Relaxed structures from a DFT study of As in place of N at the 180° domain wall on (10-10) in wurtzite AlN

They can include metastable forms and reference structures, such as a clean host or a free molecule. Learned potentials proposed many of the starting structures, and made any amorphous part.

The defect with the wall at one place (Al216AsN215), relaxed in r2SCAN+rVV10:
432
Lattice="14.9181 0 0 0 12.4148 0 -0.0006 1.5534 24.2525" pbc="T T T"
N 2.715 2.243 0.939
Al 4.634 2.243 0.945
N 7.686 2.243 0.939
Al 9.606 2.242 0.945
N 12.657 2.243 0.941
Al 14.577 2.243 0.946
N 2.715 5.345 0.939
Al 4.635 5.346 0.945
N 7.686 5.346 0.939
Al 9.605 5.346 0.945
N 12.657 5.346 0.942
Al 14.576 5.345 0.947
N 2.715 8.451 0.938
Al 4.634 8.45 0.944
N 7.686 8.45 0.938
Al 9.605 8.451 0.944
N 12.657 8.451 0.94
Al 14.577 8.451 0.944
N 2.715 11.554 0.939
Al 4.634 11.554 0.944
N 7.686 11.554 0.939
Al 9.606 11.554 0.945
N 12.658 11.554 0.941
Al 14.577 11.555 0.946
N 0.244 0.691 1.81
Al 2.131 0.691 1.798
N 5.218 0.691 1.81
Al 7.105 0.691 1.8
N 10.188 0.691 1.812
Al 12.075 0.691 1.802
N 0.244 3.793 1.81
Al 2.131 3.794 1.799
N 5.218 3.794 1.81
Al 7.105 3.794 1.8
N 10.188 3.794 1.812
Al 12.075 3.794 1.802
N 0.244 6.898 1.804
Al 2.131 6.898 1.795
N 5.218 6.898 1.808
Al 7.105 6.898 1.798
N 10.188 6.898 1.81
Al 12.074 6.899 1.799
N 0.244 10.003 1.809
Al 2.131 10.003 1.798
N 5.218 10.002 1.809
Al 7.104 10.002 1.799
N 10.189 10.002 1.811
Al 12.075 10.003 1.801
N 2.724 0.691 3.595
Al 4.62 0.691 3.603
N 7.697 0.691 3.598
Al 9.593 0.691 3.607
N 12.668 0.691 3.601
Al 14.563 0.691 3.603
N 2.724 3.794 3.596
Al 4.62 3.795 3.603
N 7.697 3.794 3.598
Al 9.592 3.794 3.606
N 12.668 3.794 3.6
Al 14.564 3.793 3.603
N 2.726 6.898 3.59
Al 4.621 6.898 3.601
N 7.696 6.898 3.596
Al 9.591 6.898 3.604
N 12.666 6.899 3.596
Al 14.562 6.899 3.593
N 2.724 10.003 3.595
Al 4.62 10.002 3.603
N 7.697 10.002 3.597
Al 9.592 10.003 3.606
N 12.668 10.003 3.599
Al 14.564 10.003 3.602
N 0.236 2.241 4.489
Al 2.132 2.242 4.482
N 5.211 2.243 4.49
Al 7.106 2.243 4.484
N 10.182 2.243 4.494
Al 12.078 2.242 4.49
Al 2.134 5.349 4.476
N 5.212 5.347 4.488
Al 7.107 5.347 4.483
N 10.181 5.347 4.492
Al 12.076 5.347 4.484
N 0.237 5.351 4.477
N 0.237 8.446 4.477
Al 2.134 8.448 4.476
N 5.212 8.45 4.488
Al 7.107 8.45 4.482
N 10.181 8.45 4.492
Al 12.076 8.45 4.483
N 0.236 11.555 4.488
Al 2.132 11.555 4.481
N 5.211 11.554 4.489
Al 7.106 11.554 4.484
N 10.182 11.554 4.494
Al 12.078 11.555 4.489
N 2.733 2.24 6.275
Al 4.619 2.243 6.286
N 7.703 2.244 6.279
Al 9.591 2.242 6.293
N 12.676 2.243 6.286
Al 14.564 2.242 6.288
Al 4.622 5.349 6.285
N 7.701 5.348 6.278
Al 9.588 5.348 6.29
N 12.674 5.349 6.277
N 2.737 5.352 6.267
Al 14.56 5.355 6.268
N 2.737 8.445 6.267
Al 4.622 8.448 6.285
N 7.701 8.449 6.278
Al 9.588 8.449 6.29
N 12.674 8.448 6.277
Al 14.56 8.442 6.268
N 2.733 11.557 6.275
Al 4.619 11.554 6.286
N 7.703 11.553 6.279
Al 9.591 11.555 6.293
N 12.676 11.554 6.286
Al 14.564 11.555 6.287
Al 2.144 0.691 7.146
N 5.2 0.691 7.146
Al 7.12 0.691 7.142
N 0.24 3.81 7.11
Al 2.158 3.8 7.126
N 5.199 3.796 7.148
Al 7.12 3.797 7.144
N 10.168 3.797 7.15
Al 12.088 3.798 7.148
N 0.231 6.899 7.138
Al 2.151 6.899 7.136
Al 7.121 6.899 7.147
Al 12.088 6.899 7.148
N 0.24 9.988 7.11
Al 2.158 9.997 7.126
N 5.199 10.001 7.148
Al 7.12 10.001 7.144
N 10.168 10 7.15
Al 12.088 9.999 7.148
N 0.229 0.691 7.153
N 10.174 0.691 7.156
Al 12.094 0.691 7.158
N 5.201 6.899 7.153
N 10.168 6.899 7.154
Al 0.323 0.691 9.039
N 2.251 0.691 9.028
Al 5.306 0.691 9.021
N 7.212 0.691 9.018
Al 10.258 0.691 9.035
N 12.185 0.691 9.04
Al 0.321 3.835 8.968
N 2.248 3.805 9.005
Al 5.303 3.805 9.025
N 7.214 3.805 9.022
Al 10.261 3.799 9.028
N 12.178 3.803 9.023
Al 0.324 6.899 9.012
N 2.244 6.899 9.016
Al 5.299 6.899 9.03
N 7.216 6.899 9.025
Al 10.267 6.899 9.034
N 12.185 6.899 9.025
Al 0.321 9.963 8.968
N 2.248 9.992 9.005
Al 5.303 9.993 9.025
N 7.214 9.993 9.022
Al 10.261 9.999 9.028
N 12.178 9.995 9.023
N 14.654 2.302 9.82
N 14.654 11.496 9.82
N 4.738 2.246 9.887
Al 7.772 2.246 9.881
N 9.65 2.248 9.88
Al 2.862 2.254 9.856
Al 12.758 2.253 9.899
N 4.714 5.349 9.902
N 9.682 5.348 9.904
Al 12.762 5.349 9.893
Al 2.828 5.351 9.883
Al 7.797 5.35 9.892
N 14.659 5.358 9.889
Al 2.828 8.447 9.883
N 4.714 8.448 9.902
Al 7.797 8.447 9.892
N 9.682 8.449 9.904
Al 12.762 8.448 9.893
N 14.659 8.439 9.889
Al 2.862 11.543 9.856
Al 12.758 11.544 9.899
N 4.738 11.552 9.887
Al 7.772 11.552 9.881
N 9.65 11.55 9.88
Al 0.455 2.5 11.541
Al 0.455 11.298 11.541
Al 5.295 2.24 11.7
N 7.201 2.243 11.694
N 2.316 2.302 11.654
Al 10.199 2.287 11.675
N 12.064 2.297 11.662
Al 0.342 5.396 11.689
N 2.24 5.358 11.685
Al 5.316 5.355 11.695
N 7.204 5.355 11.688
Al 10.276 5.351 11.701
N 12.169 5.352 11.691
Al 0.342 8.401 11.689
N 2.24 8.44 11.685
Al 5.317 8.443 11.695
N 7.204 8.443 11.688
Al 10.276 8.447 11.701
N 12.169 8.446 11.691
N 2.316 11.496 11.654
Al 10.199 11.511 11.675
N 12.064 11.501 11.662
Al 5.295 11.557 11.7
N 7.201 11.555 11.694
Al 2.859 3.823 12.595
N 4.746 3.808 12.598
Al 7.767 3.806 12.595
N 9.656 3.816 12.602
Al 12.757 3.793 12.579
N 14.664 3.881 12.579
Al 2.828 6.899 12.591
N 4.722 6.899 12.595
Al 7.794 6.899 12.592
N 9.69 6.899 12.596
Al 12.758 6.899 12.589
N 14.656 6.899 12.597
N 14.664 9.917 12.579
Al 2.859 9.975 12.595
N 4.746 9.99 12.599
Al 7.767 9.992 12.595
N 9.656 9.982 12.602
Al 12.757 10.005 12.579
Al 2.759 13.107 12.589
N 4.693 13.106 12.593
Al 7.781 13.106 12.591
N 9.703 13.106 12.593
Al 12.35 13.106 12.591
As 14.616 13.106 12.596
Al 0.337 3.787 14.383
N 2.243 3.792 14.383
Al 5.315 3.808 14.395
N 7.201 3.806 14.392
Al 10.273 3.795 14.387
N 12.179 3.787 14.381
Al 0.33 6.899 14.389
N 2.231 6.899 14.382
Al 5.309 6.899 14.39
N 7.206 6.899 14.386
Al 10.285 6.899 14.388
N 12.182 6.899 14.386
Al 0.337 10.011 14.383
N 2.243 10.007 14.383
Al 5.315 9.99 14.395
N 7.201 9.993 14.392
Al 10.273 10.003 14.387
N 12.179 10.012 14.381
Al 5.293 13.106 14.385
N 7.202 13.107 14.386
Al 10.198 13.107 14.439
N 2.315 13.107 14.456
N 12.066 13.106 14.452
Al 0.453 13.107 14.695
Al 12.759 2.235 15.291
Al 2.86 2.266 15.31
N 4.746 2.256 15.295
Al 7.769 2.254 15.292
N 9.657 2.263 15.3
N 9.696 5.35 15.285
Al 12.77 5.342 15.28
N 14.669 5.345 15.286
Al 2.817 5.35 15.286
N 4.715 5.353 15.288
Al 7.799 5.351 15.285
Al 2.817 8.448 15.286
N 4.715 8.446 15.288
Al 7.799 8.447 15.285
N 9.696 8.449 15.285
Al 12.77 8.456 15.28
N 14.669 8.454 15.286
Al 2.86 11.533 15.31
N 4.746 11.542 15.295
Al 7.769 11.545 15.292
N 9.657 11.536 15.3
Al 12.76 11.564 15.292
N 14.666 2.281 15.379
N 14.666 11.517 15.379
Al 5.313 2.247 17.09
N 7.204 2.245 17.088
Al 10.276 2.248 17.084
N 12.173 2.247 17.089
Al 0.339 2.274 17.147
N 2.24 2.251 17.097
Al 0.333 5.349 17.081
N 2.232 5.348 17.079
N 7.207 5.349 17.076
Al 10.284 5.348 17.077
N 12.181 5.347 17.074
Al 5.309 5.35 17.079
Al 0.333 8.449 17.081
Al 5.309 8.448 17.079
N 7.207 8.45 17.077
N 2.232 8.451 17.079
Al 10.283 8.45 17.077
N 12.181 8.452 17.074
Al 0.339 11.525 17.147
N 2.24 11.548 17.097
Al 5.313 11.552 17.09
N 7.204 11.554 17.088
Al 10.276 11.551 17.084
N 12.173 11.552 17.089
Al 2.827 3.804 17.985
N 4.722 3.8 17.979
Al 7.796 3.799 17.975
N 9.692 3.801 17.978
Al 12.764 3.799 17.98
N 14.661 3.818 18.01
Al 2.821 6.899 17.974
N 4.719 6.899 17.975
Al 7.798 6.899 17.972
N 9.695 6.899 17.973
Al 12.769 6.899 17.97
N 14.665 6.899 17.977
Al 2.827 9.994 17.985
N 4.722 9.998 17.979
Al 7.796 10 17.975
N 9.692 9.998 17.978
Al 12.764 9.999 17.98
N 14.661 9.98 18.01
Al 2.826 13.107 17.983
N 4.722 13.107 17.978
Al 7.795 13.107 17.977
N 9.691 13.107 17.975
Al 12.764 13.107 17.978
N 14.669 13.107 17.998
Al 0.336 3.806 19.79
N 2.235 3.799 19.775
Al 5.31 3.798 19.771
N 7.207 3.797 19.767
Al 10.28 3.797 19.77
N 12.177 3.798 19.772
Al 0.334 6.899 19.771
N 2.234 6.899 19.767
Al 5.309 6.899 19.767
N 7.207 6.899 19.764
Al 10.281 6.899 19.766
N 12.18 6.899 19.764
Al 0.336 9.993 19.79
N 2.235 10 19.775
Al 5.31 10.001 19.771
N 7.207 10.002 19.767
Al 10.28 10.002 19.77
N 12.177 10.001 19.772
Al 0.336 13.107 19.788
N 2.235 13.107 19.774
Al 5.309 13.107 19.771
N 7.207 13.107 19.768
Al 10.28 13.107 19.768
N 12.179 13.107 19.771
Al 2.827 2.245 20.66
N 4.722 2.245 20.662
Al 7.799 2.245 20.655
N 9.693 2.244 20.661
Al 12.77 2.245 20.659
N 14.666 2.247 20.671
N 4.722 5.349 20.662
Al 7.8 5.349 20.655
N 9.693 5.349 20.662
Al 12.77 5.35 20.658
Al 2.828 5.351 20.66
N 14.665 5.355 20.673
Al 2.828 8.448 20.66
N 4.722 8.45 20.662
Al 7.8 8.45 20.655
N 9.693 8.449 20.662
Al 12.77 8.449 20.658
N 14.665 8.444 20.673
Al 2.827 11.554 20.66
N 4.722 11.554 20.661
Al 7.799 11.555 20.655
N 9.693 11.555 20.661
Al 12.77 11.554 20.658
N 14.666 11.552 20.67
N 7.201 2.244 22.448
N 7.201 5.348 22.448
N 7.201 8.451 22.448
N 7.201 11.555 22.448
Al 0.34 2.245 22.466
N 2.228 2.245 22.452
Al 5.314 2.244 22.459
Al 10.285 2.244 22.459
N 12.172 2.245 22.451
N 2.228 5.349 22.451
Al 5.314 5.348 22.459
Al 10.284 5.348 22.459
N 12.171 5.348 22.451
Al 0.34 5.35 22.466
Al 0.34 8.448 22.466
N 2.228 8.45 22.452
Al 5.314 8.451 22.459
Al 10.284 8.451 22.459
N 12.171 8.45 22.451
Al 0.34 11.555 22.465
N 2.228 11.555 22.451
Al 5.314 11.555 22.459
Al 10.285 11.555 22.458
N 12.172 11.555 22.451
Al 2.812 3.797 23.316
N 4.732 3.796 23.32
Al 7.784 3.796 23.314
N 9.703 3.796 23.32
Al 12.755 3.797 23.316
N 14.675 3.797 23.324
Al 2.813 6.899 23.317
N 4.732 6.899 23.321
Al 7.784 6.899 23.315
N 9.703 6.899 23.321
Al 12.755 6.899 23.317
N 14.675 6.899 23.326
Al 2.813 10.003 23.315
N 4.732 10.003 23.319
Al 7.784 10.003 23.314
N 9.703 10.003 23.32
Al 12.755 10.003 23.315
N 14.675 10.003 23.322
Al 2.812 13.107 23.316
N 4.732 13.107 23.32
Al 7.784 13.107 23.314
N 9.703 13.107 23.32
Al 12.755 13.107 23.316
N 14.675 13.107 23.323

The defect with the wall at one place (Al216AsN215), relaxed in r2SCAN+rVV10:
432
Lattice="14.9181 0 0 0 12.4148 0 -0.0006 1.5534 24.2525" pbc="T T T"
N 2.714 2.243 0.938
Al 4.634 2.243 0.943
N 7.686 2.243 0.939
Al 9.606 2.242 0.945
N 12.658 2.243 0.942
Al 14.577 2.243 0.947
N 2.714 5.346 0.937
Al 4.634 5.346 0.943
N 7.686 5.346 0.939
Al 9.605 5.346 0.945
N 12.657 5.346 0.943
Al 14.576 5.345 0.947
N 2.714 8.451 0.936
Al 4.634 8.45 0.942
N 7.686 8.45 0.938
Al 9.606 8.451 0.944
N 12.658 8.451 0.941
Al 14.577 8.451 0.944
N 2.714 11.554 0.938
Al 4.634 11.554 0.943
N 7.686 11.554 0.939
Al 9.606 11.554 0.945
N 12.658 11.554 0.942
Al 14.577 11.554 0.946
N 0.244 0.691 1.811
Al 2.131 0.691 1.798
N 5.218 0.691 1.808
Al 7.105 0.691 1.8
N 10.189 0.691 1.811
Al 12.076 0.691 1.804
N 0.244 3.794 1.811
Al 2.131 3.794 1.797
N 5.218 3.794 1.808
Al 7.105 3.794 1.8
N 10.189 3.794 1.811
Al 12.076 3.794 1.804
N 0.244 6.899 1.805
Al 2.131 6.898 1.794
N 5.218 6.898 1.806
Al 7.105 6.898 1.798
N 10.189 6.898 1.809
Al 12.075 6.898 1.801
N 0.244 10.002 1.809
Al 2.131 10.002 1.797
N 5.218 10.002 1.807
Al 7.105 10.002 1.799
N 10.189 10.002 1.811
Al 12.076 10.003 1.803
N 2.724 0.691 3.594
Al 4.619 0.691 3.6
N 7.698 0.691 3.597
Al 9.593 0.691 3.604
N 12.669 0.691 3.602
Al 14.563 0.691 3.603
N 2.724 3.795 3.593
Al 4.619 3.795 3.6
N 7.698 3.795 3.597
Al 9.592 3.794 3.604
N 12.668 3.794 3.602
Al 14.563 3.794 3.603
N 2.726 6.899 3.588
Al 4.62 6.898 3.598
N 7.697 6.898 3.595
Al 9.591 6.898 3.602
N 12.667 6.898 3.598
Al 14.562 6.899 3.593
N 2.724 10.002 3.592
Al 4.619 10.002 3.6
N 7.698 10.002 3.596
Al 9.592 10.002 3.603
N 12.668 10.003 3.601
Al 14.563 10.003 3.602
N 0.236 2.242 4.49
Al 2.135 2.244 4.483
N 5.212 2.243 4.487
Al 7.111 2.243 4.487
N 10.185 2.243 4.492
Al 12.083 2.242 4.497
Al 2.136 5.349 4.479
N 5.213 5.348 4.486
Al 7.11 5.347 4.487
N 10.183 5.348 4.491
Al 12.08 5.347 4.49
N 0.237 5.35 4.479
N 0.237 8.446 4.479
Al 2.136 8.448 4.479
N 5.213 8.449 4.486
Al 7.11 8.45 4.487
N 10.183 8.449 4.491
Al 12.08 8.45 4.49
N 0.236 11.554 4.49
Al 2.135 11.553 4.482
N 5.212 11.553 4.487
Al 7.111 11.553 4.487
N 10.185 11.553 4.492
Al 12.083 11.555 4.496
N 2.724 2.246 6.273
Al 4.623 2.245 6.278
N 7.702 2.244 6.28
Al 9.6 2.243 6.284
N 12.669 2.242 6.293
Al 14.569 2.243 6.285
Al 4.625 5.349 6.278
N 7.699 5.349 6.28
Al 9.596 5.349 6.283
N 12.667 5.348 6.285
N 2.728 5.353 6.267
Al 14.565 5.355 6.267
N 2.728 8.444 6.267
Al 4.625 8.448 6.278
N 7.699 8.449 6.279
Al 9.596 8.448 6.282
N 12.667 8.449 6.285
Al 14.565 8.443 6.267
N 2.724 11.551 6.273
Al 4.623 11.552 6.278
N 7.702 11.553 6.28
Al 9.6 11.554 6.284
N 12.669 11.555 6.293
Al 14.569 11.554 6.285
N 0.239 3.811 7.147
N 0.239 9.986 7.147
N 0.236 0.691 7.179
Al 2.131 0.691 7.153
N 5.217 0.691 7.161
Al 7.105 0.691 7.161
N 10.187 0.691 7.177
Al 12.088 0.691 7.194
Al 2.135 3.805 7.153
N 5.217 3.796 7.166
Al 7.107 3.796 7.165
N 10.181 3.799 7.175
Al 12.076 3.796 7.177
N 0.237 6.899 7.169
Al 2.134 6.899 7.162
N 5.213 6.899 7.174
Al 7.107 6.899 7.17
N 10.182 6.899 7.181
Al 12.076 6.899 7.177
Al 2.135 9.992 7.153
N 5.217 10.001 7.166
Al 7.107 10.001 7.165
N 10.181 9.998 7.175
Al 12.076 10.001 7.177
N 2.771 0.691 8.928
N 2.761 3.822 8.932
Al 14.567 3.819 8.934
N 2.761 9.976 8.932
Al 14.567 9.979 8.934
Al 4.651 0.691 8.96
N 7.676 0.691 8.961
Al 9.559 0.691 8.957
N 12.683 0.691 9.005
Al 14.589 0.691 9.003
Al 4.638 3.808 8.964
N 7.689 3.801 8.963
Al 9.574 3.804 8.965
N 12.673 3.792 8.976
N 2.736 6.899 8.954
Al 4.621 6.899 8.971
N 7.703 6.899 8.964
Al 9.589 6.899 8.979
N 12.674 6.899 8.973
Al 14.564 6.899 8.966
Al 4.639 9.989 8.964
N 7.689 9.996 8.963
Al 9.574 9.993 8.965
N 12.673 10.006 8.976
N 0.312 2.296 9.743
N 0.312 11.501 9.743
N 5.198 2.249 9.838
Al 7.115 2.248 9.837
N 10.12 2.242 9.817
Al 2.228 2.252 9.773
Al 2.161 5.35 9.824
N 10.163 5.345 9.844
Al 12.085 5.346 9.846
N 0.238 5.354 9.833
N 5.203 5.354 9.843
Al 7.12 5.353 9.837
N 0.238 8.443 9.833
Al 2.161 8.448 9.824
N 5.203 8.444 9.843
Al 7.12 8.445 9.837
N 10.163 8.453 9.844
Al 12.085 8.451 9.846
Al 2.228 11.545 9.773
N 5.198 11.548 9.838
Al 7.115 11.549 9.837
N 10.12 11.555 9.817
Al 12.048 2.247 9.85
Al 12.048 11.55 9.85
Al 0.457 2.51 11.578
Al 0.457 11.288 11.578
Al 5.273 2.243 11.721
N 7.213 2.245 11.719
N 2.346 2.298 11.655
Al 10.16 2.285 11.697
N 12.043 2.3 11.72
Al 0.332 5.399 11.714
N 2.255 5.357 11.707
Al 5.304 5.357 11.721
N 7.214 5.357 11.715
Al 10.256 5.35 11.728
N 12.172 5.352 11.723
Al 0.332 8.399 11.714
N 2.255 8.441 11.707
Al 5.304 8.441 11.721
N 7.214 8.441 11.715
Al 10.256 8.447 11.728
N 12.172 8.446 11.723
N 2.346 11.5 11.655
Al 10.159 11.512 11.697
N 12.043 11.498 11.72
Al 5.273 11.555 11.721
N 7.213 11.553 11.719
Al 2.868 3.822 12.585
N 4.743 3.81 12.604
Al 7.764 3.809 12.596
N 9.64 3.82 12.608
Al 12.756 3.793 12.579
N 14.655 3.884 12.583
Al 2.834 6.899 12.585
N 4.717 6.899 12.601
Al 7.797 6.899 12.59
N 9.681 6.899 12.601
Al 12.759 6.899 12.587
N 14.648 6.899 12.602
N 14.655 9.914 12.583
Al 2.868 9.976 12.585
N 4.743 9.987 12.604
Al 7.764 9.989 12.596
N 9.64 9.978 12.608
Al 12.756 10.005 12.579
Al 2.773 13.106 12.575
N 4.693 13.106 12.598
Al 7.775 13.106 12.592
N 9.68 13.106 12.6
Al 12.338 13.106 12.608
As 14.591 13.106 12.568
Al 0.336 3.788 14.389
N 2.24 3.791 14.377
Al 5.315 3.808 14.402
N 7.197 3.806 14.396
Al 10.272 3.795 14.392
N 12.177 3.788 14.386
Al 0.331 6.899 14.395
N 2.229 6.899 14.381
Al 5.31 6.899 14.397
N 7.204 6.899 14.389
Al 10.285 6.899 14.394
N 12.181 6.899 14.39
Al 0.336 10.01 14.389
N 2.24 10.008 14.377
Al 5.315 9.99 14.402
N 7.197 9.992 14.396
Al 10.272 10.003 14.392
N 12.177 10.01 14.386
N 2.308 13.106 14.443
Al 5.293 13.107 14.392
N 7.198 13.107 14.392
Al 10.19 13.106 14.447
N 12.056 13.106 14.464
Al 0.445 13.106 14.672
Al 12.753 2.236 15.294
Al 2.854 2.263 15.303
N 4.74 2.255 15.295
Al 7.764 2.255 15.294
N 9.653 2.264 15.302
Al 2.813 5.349 15.282
N 9.694 5.35 15.287
Al 12.766 5.343 15.282
N 14.667 5.345 15.288
N 4.712 5.353 15.29
Al 7.796 5.351 15.287
Al 2.813 8.449 15.282
N 4.712 8.446 15.29
Al 7.796 8.447 15.287
N 9.694 8.448 15.287
Al 12.766 8.455 15.282
N 14.667 8.453 15.288
Al 2.854 11.535 15.303
N 4.74 11.543 15.295
Al 7.764 11.544 15.294
N 9.653 11.534 15.302
Al 12.754 11.562 15.294
N 14.662 2.277 15.371
N 14.662 11.521 15.371
Al 5.31 2.246 17.091
N 7.2 2.245 17.091
Al 10.273 2.248 17.086
N 12.17 2.248 17.092
Al 0.336 2.271 17.141
N 2.237 2.25 17.092
Al 0.331 5.349 17.083
N 2.23 5.347 17.077
Al 5.306 5.35 17.081
N 7.204 5.349 17.079
Al 10.282 5.348 17.079
N 12.179 5.347 17.078
Al 0.331 8.45 17.083
Al 5.306 8.448 17.081
N 7.204 8.45 17.079
N 2.23 8.451 17.077
Al 10.282 8.45 17.079
N 12.179 8.451 17.078
Al 0.336 11.528 17.141
N 2.237 11.549 17.092
Al 5.31 11.552 17.091
N 7.2 11.553 17.091
Al 10.273 11.55 17.086
N 12.17 11.551 17.092
Al 2.824 3.803 17.983
N 4.719 3.8 17.979
Al 7.794 3.799 17.977
N 9.69 3.801 17.979
Al 12.762 3.799 17.981
N 14.66 3.816 18.007
Al 2.819 6.899 17.973
N 4.716 6.899 17.976
Al 7.795 6.899 17.974
N 9.692 6.899 17.974
Al 12.767 6.899 17.972
N 14.664 6.899 17.977
Al 2.824 9.995 17.983
N 4.719 9.998 17.979
Al 7.794 10 17.977
N 9.69 9.998 17.979
Al 12.762 9.999 17.981
N 14.66 9.983 18.007
Al 2.823 13.107 17.981
N 4.718 13.107 17.978
Al 7.793 13.107 17.978
N 9.688 13.107 17.976
Al 12.762 13.107 17.98
N 14.666 13.107 17.996
Al 0.334 3.805 19.789
N 2.233 3.799 19.773
Al 5.308 3.798 19.771
N 7.205 3.797 19.768
Al 10.278 3.797 19.771
N 12.175 3.798 19.773
Al 0.332 6.899 19.771
N 2.232 6.899 19.766
Al 5.307 6.899 19.767
N 7.205 6.899 19.765
Al 10.28 6.899 19.767
N 12.178 6.899 19.766
Al 0.334 9.994 19.789
N 2.233 10 19.773
Al 5.308 10.001 19.771
N 7.205 10.002 19.768
Al 10.278 10.001 19.771
N 12.175 10.001 19.773
Al 0.334 13.107 19.786
N 2.233 13.107 19.773
Al 5.307 13.107 19.771
N 7.205 13.107 19.769
Al 10.279 13.107 19.769
N 12.177 13.107 19.773
Al 2.826 2.245 20.659
N 4.72 2.245 20.661
Al 7.797 2.245 20.656
N 9.692 2.244 20.662
Al 12.768 2.245 20.659
N 14.664 2.247 20.67
N 4.72 5.349 20.662
Al 7.798 5.349 20.656
N 9.692 5.349 20.663
Al 12.769 5.35 20.659
Al 2.826 5.35 20.658
N 14.663 5.354 20.673
Al 2.826 8.448 20.658
N 4.72 8.45 20.662
Al 7.798 8.45 20.656
N 9.692 8.45 20.662
Al 12.769 8.449 20.659
N 14.663 8.445 20.672
Al 2.826 11.554 20.658
N 4.72 11.554 20.661
Al 7.798 11.555 20.656
N 9.692 11.555 20.661
Al 12.768 11.554 20.659
N 14.664 11.552 20.67
N 7.199 2.244 22.449
N 7.2 5.348 22.449
N 7.2 8.451 22.448
N 7.2 11.555 22.449
Al 0.339 2.245 22.465
N 2.226 2.244 22.451
Al 5.313 2.244 22.458
Al 10.284 2.244 22.459
N 12.171 2.244 22.452
Al 0.339 5.35 22.466
N 2.227 5.348 22.45
Al 5.313 5.348 22.459
Al 10.284 5.348 22.459
N 12.171 5.348 22.452
Al 0.339 8.449 22.466
N 2.226 8.45 22.45
Al 5.313 8.451 22.458
Al 10.284 8.451 22.459
N 12.171 8.45 22.452
Al 0.339 11.555 22.465
N 2.226 11.555 22.45
Al 5.313 11.555 22.458
Al 10.284 11.555 22.459
N 12.171 11.555 22.452
Al 2.811 3.796 23.315
N 4.731 3.796 23.319
Al 7.784 3.796 23.315
N 9.703 3.796 23.32
Al 12.755 3.796 23.318
N 14.675 3.797 23.324
Al 2.812 6.899 23.315
N 4.731 6.899 23.319
Al 7.784 6.899 23.315
N 9.702 6.899 23.321
Al 12.755 6.899 23.318
N 14.674 6.899 23.326
Al 2.812 10.003 23.313
N 4.731 10.003 23.318
Al 7.784 10.003 23.314
N 9.703 10.003 23.32
Al 12.754 10.003 23.317
N 14.674 10.003 23.322
Al 2.811 13.107 23.314
N 4.731 13.107 23.319
Al 7.783 13.107 23.314
N 9.703 13.107 23.32
Al 12.755 13.107 23.317
N 14.675 13.107 23.323
